Relaxed structures: P6322 BaAl2O4(10-10) on R-3 MnTiO3(0001)

1 cell of BaAl2O4(10-10) on 2 of MnTiO3(0001), with [1-210] along [1-210]; the film is strained by −0.1% and −1.4% in the plane and +0.8% along its normal. The learned potential PET-MAD placed the film on the substrate, for up to three pairs of terminations. DFT then relaxed up to 6 Å on each side of the interface, with the rest of the substrate held and the rest of the film rigid, and the same atoms of each slab alone.

The interface (20 Al, 10 Ba, 16 Mn, 88 O and 16 Ti atoms), relaxed in r2SCAN+rVV10:
150
Lattice="5.113 0 0 0 8.8559 0 0 0 53.76" pbc="T T F"
Mn 2.553 4.427 7.434
Mn 5.11 8.855 7.434
O 1.883 0.045 7.71
O 4.13 1.609 7.71
O 1.65 2.772 7.712
O 4.439 4.473 7.71
O 1.573 6.037 7.71
O 4.206 7.201 7.712
Ti 5.11 2.952 8.51
Ti 2.553 7.38 8.51
Ti 2.554 1.476 9.028
Ti 5.11 5.904 9.028
O 0.862 1.614 9.88
O 3.524 2.873 9.88
O 0.726 4.368 9.88
O 3.418 6.042 9.88
O 0.967 7.301 9.88
O 3.283 8.796 9.88
Mn 0 0.001 10.812
Mn 2.556 4.429 10.812
Mn 0 2.953 11.383
Mn 2.556 7.381 11.383
O 1.557 0.114 12.281
O 4.236 1.292 12.281
O 1.876 3.022 12.281
O 4.114 4.542 12.281
O 1.679 5.72 12.281
O 4.433 7.45 12.281
Ti 2.557 1.476 13.114
Ti 0 5.904 13.114
Ti 0 0 13.663
Ti 2.557 4.428 13.663
O 3.433 0.184 14.495
O 0.999 1.363 14.495
O 3.237 2.882 14.495
O 0.877 4.612 14.495
O 3.556 5.79 14.495
O 0.68 7.309 14.495
Mn 0 2.952 15.395
Mn 2.557 7.38 15.395
Mn 2.557 1.476 16.096
Mn 0 5.904 16.096
O 4.433 1.547 16.996
O 1.557 3.066 16.996
O 4.236 4.244 16.996
O 1.876 5.974 16.996
O 4.114 7.494 16.996
O 1.679 8.672 16.996
Ti 0 0 17.828
Ti 2.557 4.428 17.828
Ti 0 2.952 18.377
Ti 2.557 7.38 18.377
O 0.68 1.405 19.21
O 3.433 3.136 19.21
O 0.999 4.314 19.21
O 3.237 5.834 19.21
O 0.877 7.564 19.21
O 3.556 8.742 19.21
Mn 2.553 1.485 19.976
Mn 5.111 5.889 20.098
Mn 5.104 0.026 20.801
Mn 2.575 4.403 20.842
O 1.911 0.062 21.566
O 1.558 6.022 21.648
O 4.252 7.192 21.647
O 4.185 1.635 21.704
O 1.624 2.769 21.677
O 4.416 4.481 21.784
Ti 2.561 7.372 22.455
Ti 2.596 1.477 22.772
Ti 0.027 3.008 22.781
Ti 0.017 5.942 23.059
O 1.061 7.321 23.837
O 3.424 2.775 23.942
O 0.749 4.44 23.853
O 3.431 6.194 23.906
O 3.227 8.814 23.862
O 1.074 1.653 23.97
Mn 5.081 0.08 24.988
Mn 2.568 4.491 24.983
Al 2.582 7.423 25.254
Al 2.427 1.638 25.418
O 1.785 0.045 26.009
O 4.07 1.565 26.139
O 1.745 6.048 26.079
O 4.149 7.444 26.195
O 1.632 2.923 26.373
O 4.359 4.569 26.439
Al 0.1 6.136 26.723
Al 5.002 2.93 26.762
Ba 2.854 0.215 28.358
O 0.515 6.311 28.436
O 4.681 2.733 28.484
Ba 2.614 4.603 28.504
O 0.21 0.137 29.683
Al 0.197 1.907 29.873
Al 0.11 7.226 29.86
O 1.894 2.297 29.97
O 3.494 6.934 29.998
O 4.384 2.356 31.315
O 1.025 6.785 31.318
Al 2.707 2.83 31.401
O 2.703 4.57 31.411
Al 2.701 6.309 31.402
Ba 0.147 0.142 32.89
O 1.952 2.355 32.904
Ba 0.147 4.569 32.92
O 3.457 6.782 32.905
O 2.705 0.141 34.397
Al 2.708 1.881 34.407
Al 2.702 7.258 34.409
O 4.385 2.355 34.492
O 1.025 6.783 34.493
O 1.827 2.356 35.838
O 3.581 6.785 35.841
Al 0.151 2.83 35.924
O 0.147 4.57 35.934
Al 0.144 6.309 35.925
Ba 2.703 0.142 37.413
O 4.508 2.355 37.427
Ba 2.704 4.569 37.443
O 0.9 6.782 37.428
O 0.148 0.141 38.92
Al 0.152 1.881 38.93
Al 0.145 7.258 38.932
O 1.828 2.355 39.016
O 3.581 6.783 39.017
O 4.384 2.356 40.361
Al 2.707 2.83 40.447
Al 2.701 6.309 40.447
O 1.025 6.785 40.364
O 2.703 4.57 40.456
Ba 0.146 0.145 41.92
O 1.921 2.318 41.923
O 3.486 6.817 41.926
Ba 0.147 4.573 42.002
Al 2.666 1.895 43.444
Al 2.746 7.246 43.447
O 2.712 0.143 43.472
O 4.301 2.49 43.521
O 1.107 6.662 43.524
O 1.721 2.337 44.854
O 3.686 6.8 44.86
Al 0.031 2.795 45.051
O 0.152 4.572 45.147
Al 0.266 6.351 45.054
Ba 2.704 4.573 46.218
Ba 2.705 0.144 46.294
O 4.279 2.201 46.418
O 1.128 6.94 46.424

The strained slab of P6322 BaAl2O4(10-10) alone (20 Al, 10 Ba and 40 O atoms), relaxed in r2SCAN+rVV10:
70
Lattice="5.113 0 0 0 8.8559 0 0 0 34.56" pbc="T T F"
O 2.713 0.14 6.688
O 4.362 2.567 6.911
O 1.055 6.574 6.914
Al 2.904 1.768 7.057
Al 2.517 7.368 7.057
O 1.819 2.359 8.228
O 3.598 6.773 8.229
Al 0.156 2.891 8.345
Al 0.149 6.245 8.347
O 0.154 4.568 8.814
O 4.513 2.182 9.789
O 0.904 6.952 9.793
Ba 2.709 4.568 9.874
Ba 2.707 0.14 10.031
Al 0.147 1.87 11.341
Al 0.154 7.265 11.343
O 1.826 2.352 11.427
O 3.589 6.783 11.428
O 0.15 0.14 11.478
O 4.386 2.354 12.774
O 1.027 6.784 12.777
Al 2.71 2.828 12.86
O 2.706 4.568 12.869
Al 2.703 6.307 12.86
Ba 0.149 0.14 14.348
O 1.954 2.353 14.362
Ba 0.15 4.567 14.378
O 3.459 6.78 14.364
O 2.707 0.14 15.856
Al 2.711 1.879 15.866
Al 2.704 7.256 15.867
O 4.387 2.353 15.951
O 1.027 6.782 15.952
O 1.83 2.354 17.297
O 3.584 6.784 17.3
Al 0.153 2.828 17.383
O 0.149 4.568 17.392
Al 0.147 6.307 17.383
Ba 2.706 0.14 18.871
O 4.51 2.353 18.885
Ba 2.706 4.567 18.901
O 0.903 6.78 18.887
O 0.151 0.14 20.378
Al 0.154 1.879 20.389
Al 0.148 7.256 20.39
O 1.831 2.353 20.474
O 3.584 6.782 20.475
O 4.386 2.354 21.819
O 1.027 6.784 21.823
Al 2.71 2.828 21.906
O 2.706 4.568 21.915
Al 2.703 6.307 21.906
Ba 0.149 0.144 23.378
O 1.923 2.316 23.382
O 3.488 6.816 23.384
Ba 0.15 4.572 23.46
O 2.715 0.141 24.931
Al 2.668 1.893 24.902
Al 2.749 7.244 24.905
O 4.303 2.488 24.979
O 1.11 6.66 24.983
O 1.723 2.335 26.313
O 3.689 6.798 26.318
Al 0.034 2.793 26.509
Al 0.269 6.349 26.513
O 0.155 4.571 26.605
Ba 2.706 4.571 27.677
Ba 2.708 0.143 27.752
O 4.281 2.199 27.876
O 1.131 6.939 27.882

The interface (20 Al, 10 Ba, 16 Mn, 88 O and 16 Ti atoms), relaxed in r2SCAN+rVV10:
150
Lattice="5.113 0 0 0 8.8559 0 0 0 53.76" pbc="T T F"
Mn 2.553 4.427 6.911
Mn 5.11 8.855 6.911
O 1.883 0.045 7.187
O 4.13 1.609 7.186
O 1.65 2.772 7.189
O 4.439 4.473 7.187
O 1.573 6.037 7.186
O 4.206 7.201 7.189
Ti 5.11 2.952 7.987
Ti 2.553 7.38 7.987
Ti 2.554 1.476 8.505
Ti 5.11 5.904 8.505
O 0.862 1.614 9.357
O 3.524 2.873 9.357
O 0.726 4.368 9.356
O 3.418 6.042 9.357
O 0.967 7.301 9.357
O 3.283 8.796 9.356
Mn 0 0.001 10.289
Mn 2.556 4.429 10.289
Mn 0 2.953 10.859
Mn 2.556 7.381 10.859
O 1.557 0.114 11.758
O 4.236 1.292 11.758
O 1.876 3.022 11.758
O 4.114 4.542 11.758
O 1.679 5.72 11.758
O 4.433 7.45 11.758
Ti 2.557 1.476 12.591
Ti 0 5.904 12.591
Ti 0 0 13.139
Ti 2.557 4.428 13.139
O 3.433 0.184 13.972
O 0.999 1.363 13.972
O 3.237 2.882 13.972
O 0.877 4.612 13.972
O 3.556 5.79 13.972
O 0.68 7.309 13.972
Mn 0 2.952 14.872
Mn 2.557 7.38 14.872
Mn 2.557 1.476 15.573
Mn 0 5.904 15.573
O 4.433 1.547 16.473
O 1.557 3.066 16.473
O 4.236 4.244 16.473
O 1.876 5.974 16.473
O 4.114 7.494 16.473
O 1.679 8.672 16.473
Ti 0 0 17.305
Ti 2.557 4.428 17.305
Ti 0 2.952 17.854
Ti 2.557 7.38 17.854
O 0.68 1.405 18.687
O 3.433 3.136 18.687
O 0.999 4.314 18.687
O 3.237 5.834 18.687
O 0.877 7.564 18.687
O 3.556 8.742 18.687
Mn 0.002 5.904 19.531
Mn 2.553 1.477 19.556
Mn 2.556 4.431 20.262
Mn 0 8.844 20.272
O 4.121 1.58 21.149
O 1.672 2.775 21.116
O 4.442 4.488 21.095
O 1.844 0.034 21.218
O 1.583 6.02 21.156
O 4.208 7.208 21.166
Ti 0.014 2.959 22.001
Ti 2.557 7.36 22.098
Ti 5.101 5.882 22.434
Ti 2.59 1.46 22.495
O 0.937 1.763 23.33
O 3.513 2.843 23.314
O 0.544 4.362 23.342
O 3.464 6.057 23.362
O 0.991 7.137 23.385
O 3.298 8.826 23.384
Mn 0.192 0.023 23.802
Mn 2.417 4.429 23.927
O 0.466 0.197 25.746
Ba 4.599 2.614 25.741
O 2.28 4.229 25.867
Ba 4 6.905 25.856
O 1.63 6.824 27.028
Al 1.408 8.577 27.124
O 3.02 0.354 27.244
Al 1.548 5.079 27.195
O 4.932 4.795 27.316
O 0.468 0.007 28.579
Al 3.989 0.723 28.65
O 4.225 2.461 28.651
Al 4.046 4.196 28.708
O 2.364 4.66 28.686
O 3.229 0.319 30.186
Ba 1.446 2.462 30.23
O 4.774 4.67 30.22
Ba 1.432 6.888 30.177
Al 3.981 5.176 31.688
O 3.984 6.916 31.676
Al 3.988 8.655 31.686
O 0.551 0.273 31.772
O 2.304 4.702 31.773
O 3.107 0.274 33.117
O 4.861 4.704 33.12
Al 1.43 0.748 33.203
O 1.426 2.488 33.213
Al 1.424 4.227 33.204
O 0.675 0.273 34.706
Ba 3.983 2.488 34.722
O 2.18 4.701 34.707
Ba 3.983 6.916 34.692
Al 1.425 5.176 36.211
O 1.428 6.916 36.199
Al 1.431 8.655 36.209
O 3.108 0.273 36.294
O 4.861 4.702 36.295
O 0.55 0.274 37.64
O 2.305 4.704 37.643
Al 3.987 0.748 37.726
O 3.983 2.488 37.736
Al 3.98 4.227 37.727
O 3.231 0.273 39.229
Ba 1.427 2.488 39.245
O 4.737 4.701 39.23
Ba 1.426 6.916 39.215
Al 3.981 5.176 40.734
O 3.984 6.916 40.722
Al 3.988 8.655 40.732
O 0.551 0.273 40.817
O 2.304 4.702 40.818
O 1.428 2.488 42.109
O 3.101 0.273 42.161
Al 1.425 0.757 42.248
Al 1.43 4.218 42.249
O 4.867 4.702 42.164
Ba 3.984 2.488 43.56
Ba 3.983 6.918 43.72
O 0.678 0.445 43.798
O 2.174 4.527 43.802
O 1.427 6.916 44.784
Al 1.423 5.237 45.247
Al 1.431 8.595 45.245
O 3.095 0.265 45.364
O 4.872 4.71 45.369
Al 4.172 0.861 46.538
Al 3.788 4.116 46.539
O 0.531 0.081 46.681
O 2.322 4.906 46.687
O 3.975 2.488 46.904

The strained slab of P6322 BaAl2O4(10-10) alone (20 Al, 10 Ba and 40 O atoms), relaxed in r2SCAN+rVV10:
70
Lattice="5.113 0 0 0 8.8559 0 0 0 34.56" pbc="T T F"
O 0.454 0.241 6.675
Ba 4.244 2.545 6.816
O 2.181 4.118 6.757
Ba 4.097 7.005 6.875
O 1.642 6.823 7.899
Al 1.393 8.601 8.038
Al 1.547 5.037 8.067
O 3.024 0.345 8.231
O 4.902 4.843 8.283
O 0.461 8.822 9.531
Al 4 0.717 9.639
O 4.209 2.467 9.592
O 2.345 4.678 9.618
Al 4.03 4.221 9.671
Ba 1.431 6.868 11.118
O 3.232 0.335 11.169
Ba 1.447 2.481 11.207
O 4.757 4.654 11.197
O 0.548 0.271 12.75
Al 3.978 5.174 12.666
O 3.981 6.913 12.654
Al 3.985 8.653 12.665
O 2.301 4.7 12.751
O 3.104 0.272 14.095
O 4.858 4.702 14.098
Al 1.427 0.746 14.181
O 1.423 2.486 14.191
Al 1.421 4.225 14.182
O 0.672 0.271 15.684
Ba 3.98 2.486 15.7
O 2.177 4.699 15.686
Ba 3.98 6.914 15.67
Al 1.422 5.174 17.189
O 1.425 6.913 17.177
Al 1.429 8.653 17.188
O 3.105 0.271 17.273
O 4.858 4.7 17.274
O 0.547 0.272 18.618
O 2.302 4.702 18.621
Al 3.984 0.746 18.704
O 3.98 2.486 18.714
Al 3.978 4.225 18.705
O 3.228 0.271 20.207
Ba 1.424 2.486 20.223
O 4.734 4.699 20.209
Ba 1.423 6.914 20.193
Al 3.978 5.174 21.712
O 3.981 6.913 21.7
Al 3.985 8.653 21.71
O 0.548 0.271 21.796
O 2.301 4.7 21.797
O 3.098 0.271 23.139
O 1.425 2.486 23.087
O 4.864 4.7 23.142
Al 1.422 0.755 23.226
Al 1.427 4.216 23.227
Ba 3.981 2.486 24.538
Ba 3.98 6.916 24.698
O 0.675 0.443 24.776
O 2.171 4.526 24.78
O 1.424 6.914 25.763
Al 1.42 5.235 26.226
Al 1.428 8.594 26.224
O 3.092 0.263 26.343
O 4.869 4.708 26.347
Al 4.169 0.859 27.516
Al 3.785 4.114 27.517
O 0.528 0.079 27.659
O 2.319 4.904 27.665
O 3.972 2.486 27.882
